Relaxed structures: Pd20Sb7 with Ni on 10 of 20 Pd sites and Bi on 1 of 7 Sb sites

The cell and atoms relaxed within their starting symmetry. The learned potential PET-MAD chose the sites of any additives.

The crystal (BiNi10Pd10Sb6), relaxed in r2SCAN:
{"group": "P-1", "cell": {"a": 7.346, "b": 7.49, "c": 7.646, "alpha": 99.23, "beta": 99.3, "gamma": 99.27}, "sites": [["Bi", "1a", 0, 0, 0], ["Ni", "2i", 0.1303, 0.985, 0.6661], ["Ni", "2i", 0.3054, 0.8459, 0.0234], ["Ni", "2i", 0.3449, 0.534, 0.8018], ["Ni", "2i", 0.4039, 0.3705, 0.3792], ["Ni", "2i", 0.4664, 0.2067, 0.6496], ["Pd", "2i", 0.0069, 0.6719, 0.7713], ["Pd", "2i", 0.0157, 0.3308, 0.8582], ["Pd", "2i", 0.2197, 0.6458, 0.4794], ["Pd", "2i", 0.2376, 0.9855, 0.3492], ["Pd", "2i", 0.3514, 0.2123, 0.9713], ["Sb", "2i", 0.1413, 0.2818, 0.5514], ["Sb", "2i", 0.3055, 0.5436, 0.1318], ["Sb", "2i", 0.4422, 0.8889, 0.7438]]}
